Relaxed structures: P-3m1 CaO2H2(0001) on P21/c Ba2TiO4(010)

6 cells of CaO2H2(0001) on 1 of Ba2TiO4(010), with [1-100] along [100]; the film is strained by +1.1% and −4.8% in the plane and +1.2% along its normal. The learned potential PET-MAD placed the film on the substrate, for up to three pairs of terminations. DFT then relaxed up to 6 Å on each side of the interface, with the rest of the substrate held and the rest of the film rigid, and the same atoms of each slab alone.

The interface (20 Ba, 24 Ca, 48 H, 88 O and 10 Ti atoms), relaxed in r2SCAN+rVV10:
190
Lattice="6.0955 0 0 -0.6258 10.4784 0 0 0 51.84" pbc="T T F"
O 0.385 10.224 6.699
Ba 1.242 2.204 6.773
Ba 1.255 6.391 7.889
O 2.533 4.056 7.951
O 4.889 5.83 8.102
O 5.377 2.823 8.194
Ti 0.965 9.762 8.312
O 2.451 8.732 8.542
Ti 4.248 4.24 8.617
O 2.009 0.936 9.011
Ba 4.633 0.496 9.241
O -0.347 9.038 9.352
O 1.385 5.982 10.338
Ba 4.061 7.257 10.299
Ba 1.417 3.168 10.431
O 4.082 4.382 10.412
O 5.98 1.441 11.749
Ba 0.886 9.657 11.659
O 3.537 9.712 11.796
Ti 1.098 6.106 12.106
O 3.047 1.958 12.213
O -0.314 7.197 12.451
Ti 4.459 0.866 12.558
O 0.792 4.468 12.863
O 2.63 6.692 12.904
Ba 4.205 4.447 13.04
Ba 1.254 2.08 14.242
Ba 4.216 8.399 14.249
O 0.733 9.768 14.162
O 4.737 0.71 14.329
Ba 1.265 6.032 15.451
O 2.839 3.786 15.587
O 4.678 6.011 15.628
Ti 1.011 9.612 15.933
O 5.784 3.281 16.04
O 2.423 8.521 16.277
Ti 4.372 4.373 16.385
O 1.943 0.772 16.69
O -0.521 9.025 16.731
Ba 4.626 0.793 16.867
O 1.376 5.949 17.989
Ba 1.481 3.159 18.069
Ba 3.989 7.319 18.076
O 4.094 4.529 18.156
Ba 0.844 9.686 19.278
O 5.991 1.453 19.414
O 3.527 9.707 19.455
Ti 1.098 6.106 19.76
O 3.047 1.958 19.867
O -0.308 7.217 20.073
Ti 4.465 0.877 20.212
O 0.809 4.476 20.546
Ba 4.247 4.423 20.63
O 2.625 6.678 20.557
Ba 4.151 8.407 21.853
O 0.796 9.67 21.897
O 4.758 0.739 21.979
Ba 1.334 1.96 22.005
O 3.096 3.67 22.93
Ba 1.33 5.646 23.066
O 4.785 6.034 23.187
Ti 0.923 9.458 23.681
O -0.193 3.42 23.879
Ti 4.394 4.417 23.947
O 1.979 7.993 24.064
O 2.16 0.545 24.326
O 5.3 9.298 24.313
Ba 4.637 1.101 24.542
Ba 4.028 7.447 25.454
O 3.761 4.844 25.567
H 2.224 0.689 26.246
H 5.378 9.558 26.408
H 5.799 2.963 26.454
H 1.548 7.642 26.567
H 2.519 4.52 26.661
H 4.723 5.406 26.859
O 2.446 0.742 27.199
O 5.44 2.508 27.229
O 4.983 9.419 27.287
O 1.98 7.699 27.429
O 2.09 4.361 27.534
O 5.066 5.989 27.586
Ca 3.329 2.593 28.293
Ca 0.437 0.809 28.447
Ca 2.897 9.583 28.458
Ca 0.171 4.264 28.665
Ca -0.057 7.745 28.688
Ca 3.047 6.007 28.812
O 4.461 0.905 29.544
O 1.361 2.516 29.69
O 3.975 7.924 29.73
O 0.896 9.601 29.683
O 4.224 4.247 29.808
O 1.033 6.065 29.91
H 4.476 0.987 30.503
H 1.562 2.481 30.631
H 0.976 9.582 30.643
H 4.103 3.881 30.692
H 3.968 8.003 30.691
H 0.727 6.065 30.826
H 2.482 0.75 31.253
H 5.609 2.521 31.276
H 2.152 4.391 31.268
H 4.938 5.732 31.315
H 1.967 7.615 31.261
H 5.021 9.578 31.258
O 2.447 0.746 32.216
O 5.391 2.493 32.216
O 2.239 4.239 32.216
O 5.182 5.985 32.216
O 2.03 7.732 32.216
O 4.973 9.478 32.216
Ca 0.419 0.78 33.391
Ca 3.362 2.527 33.391
Ca 0.21 4.273 33.391
Ca 3.154 6.019 33.391
Ca 0.002 7.766 33.391
Ca 2.945 9.512 33.391
O 4.484 0.814 34.566
O 1.331 2.56 34.566
O 4.275 4.306 34.566
O 1.123 6.053 34.566
O 4.066 7.799 34.566
O 0.914 9.546 34.566
H 4.484 0.794 35.532
H 1.332 2.541 35.532
H 4.276 4.287 35.532
H 1.124 6.034 35.532
H 4.067 7.78 35.532
H 0.915 9.526 35.532
H 2.454 0.766 36.036
H 5.398 2.512 36.036
H 2.246 4.259 36.036
H 5.189 6.005 36.036
H 2.037 7.752 36.036
H 4.981 9.498 36.036
O 2.447 0.746 37.003
O 5.391 2.493 37.003
O 2.239 4.239 37.003
O 5.182 5.985 37.003
O 2.03 7.732 37.003
O 4.973 9.478 37.003
Ca 0.419 0.78 38.178
Ca 3.362 2.527 38.178
Ca 0.21 4.273 38.178
Ca 3.154 6.019 38.178
Ca 0.002 7.766 38.178
Ca 2.945 9.512 38.178
O 4.484 0.814 39.353
O 1.331 2.56 39.353
O 4.275 4.306 39.353
O 1.123 6.053 39.353
O 4.066 7.799 39.353
O 0.914 9.546 39.353
H 4.49 0.804 40.314
H 1.338 2.55 40.314
H 4.282 4.296 40.314
H 1.13 6.043 40.314
H 4.073 7.789 40.314
H 0.921 9.536 40.314
H 2.473 0.772 40.896
H 5.417 2.519 40.896
H 2.265 4.265 40.896
H 5.208 6.012 40.896
H 2.056 7.758 40.896
H 5 9.505 40.896
O 2.466 0.75 41.856
O 5.409 2.496 41.856
O 2.257 4.242 41.856
O 5.201 5.989 41.856
O 2.049 7.735 41.856
O 4.992 9.482 41.856
Ca 0.442 0.795 43.031
Ca 3.386 2.541 43.031
Ca 0.234 4.287 43.031
Ca 3.177 6.034 43.031
Ca 0.025 7.78 43.031
Ca 2.968 9.527 43.031
O 4.509 0.844 44.191
O 1.357 2.59 44.191
O 4.3 4.337 44.191
O 1.148 6.083 44.191
O 4.092 7.829 44.191
O 0.94 9.576 44.191
H 4.511 0.81 45.148
H 1.359 2.557 45.148
H 4.303 4.303 45.148
H 1.151 6.05 45.148
H 4.094 7.796 45.148
H 0.942 9.542 45.148

The strained slab of P-3m1 CaO2H2(0001) alone (24 Ca, 48 H and 48 O atoms), relaxed in r2SCAN+rVV10:
120
Lattice="6.0955 0 0 -0.6258 10.4784 0 0 0 32" pbc="T T F"
H 2.456 0.74 6.647
H 5.423 2.512 6.648
H 2.232 4.269 6.648
H 5.182 5.968 6.647
H 2.075 7.756 6.647
H 4.978 9.509 6.645
O 2.431 0.715 7.605
O 5.382 2.47 7.604
O 2.219 4.218 7.605
O 5.165 5.953 7.605
O 2.023 7.708 7.603
O 4.954 9.458 7.602
Ca -0.008 7.755 8.746
Ca 0.408 0.769 8.768
Ca 3.352 2.516 8.751
Ca 0.199 4.262 8.776
Ca 3.143 6.008 8.77
Ca 2.935 9.501 8.774
O 4.476 0.816 9.933
O 1.33 2.558 9.935
O 4.267 4.302 9.936
O 1.115 6.057 9.932
O 4.066 7.798 9.933
O 0.906 9.541 9.933
H 4.466 0.824 10.896
H 1.357 2.515 10.896
H 4.228 4.248 10.897
H 1.098 6.065 10.895
H 4.095 7.759 10.895
H 0.871 9.487 10.894
H 2.444 0.721 11.467
H 5.422 2.519 11.468
H 2.213 4.266 11.468
H 5.174 5.96 11.467
H 2.062 7.755 11.468
H 4.952 9.506 11.468
O 2.451 0.748 12.43
O 5.395 2.494 12.43
O 2.243 4.241 12.43
O 5.186 5.987 12.43
O 2.034 7.734 12.43
O 4.978 9.48 12.43
Ca 0.423 0.782 13.605
Ca 3.366 2.528 13.605
Ca 0.215 4.275 13.605
Ca 3.158 6.021 13.605
Ca 0.006 7.768 13.605
Ca 2.949 9.514 13.605
O 4.488 0.816 14.78
O 1.336 2.562 14.78
O 4.279 4.308 14.78
O 1.127 6.055 14.78
O 4.071 7.801 14.78
O 0.918 9.547 14.78
H 4.489 0.796 15.747
H 1.337 2.543 15.747
H 4.28 4.289 15.747
H 1.128 6.035 15.747
H 4.072 7.782 15.747
H 0.919 9.528 15.747
H 2.458 0.768 16.251
H 5.402 2.514 16.251
H 2.25 4.261 16.251
H 5.193 6.007 16.251
H 2.041 7.753 16.251
H 4.985 9.5 16.251
O 2.451 0.748 17.217
O 5.395 2.494 17.217
O 2.243 4.241 17.217
O 5.186 5.987 17.217
O 2.034 7.734 17.217
O 4.978 9.48 17.217
Ca 0.423 0.782 18.392
Ca 3.366 2.528 18.392
Ca 0.215 4.275 18.392
Ca 3.158 6.021 18.392
Ca 0.006 7.768 18.392
Ca 2.949 9.514 18.392
O 4.488 0.816 19.567
O 1.336 2.562 19.567
O 4.279 4.308 19.567
O 1.127 6.055 19.567
O 4.071 7.801 19.567
O 0.918 9.547 19.567
H 4.494 0.805 20.529
H 1.342 2.552 20.529
H 4.286 4.298 20.529
H 1.134 6.045 20.529
H 4.077 7.791 20.529
H 0.925 9.537 20.529
H 2.477 0.774 21.11
H 5.421 2.521 21.11
H 2.269 4.267 21.11
H 5.212 6.013 21.11
H 2.06 7.76 21.11
H 5.004 9.506 21.11
O 2.47 0.751 22.071
O 5.414 2.498 22.071
O 2.262 4.244 22.071
O 5.205 5.991 22.071
O 2.053 7.737 22.071
O 4.996 9.483 22.071
Ca 0.446 0.796 23.246
Ca 3.39 2.543 23.246
Ca 0.238 4.289 23.246
Ca 3.181 6.036 23.246
Ca 0.029 7.782 23.246
Ca 2.973 9.528 23.246
O 4.513 0.846 24.406
O 1.361 2.592 24.406
O 4.304 4.338 24.406
O 1.153 6.085 24.406
O 4.096 7.831 24.406
O 0.944 9.578 24.406
H 4.516 0.812 25.362
H 1.364 2.559 25.362
H 4.307 4.305 25.362
H 1.155 6.051 25.362
H 4.098 7.798 25.362
H 0.946 9.544 25.362
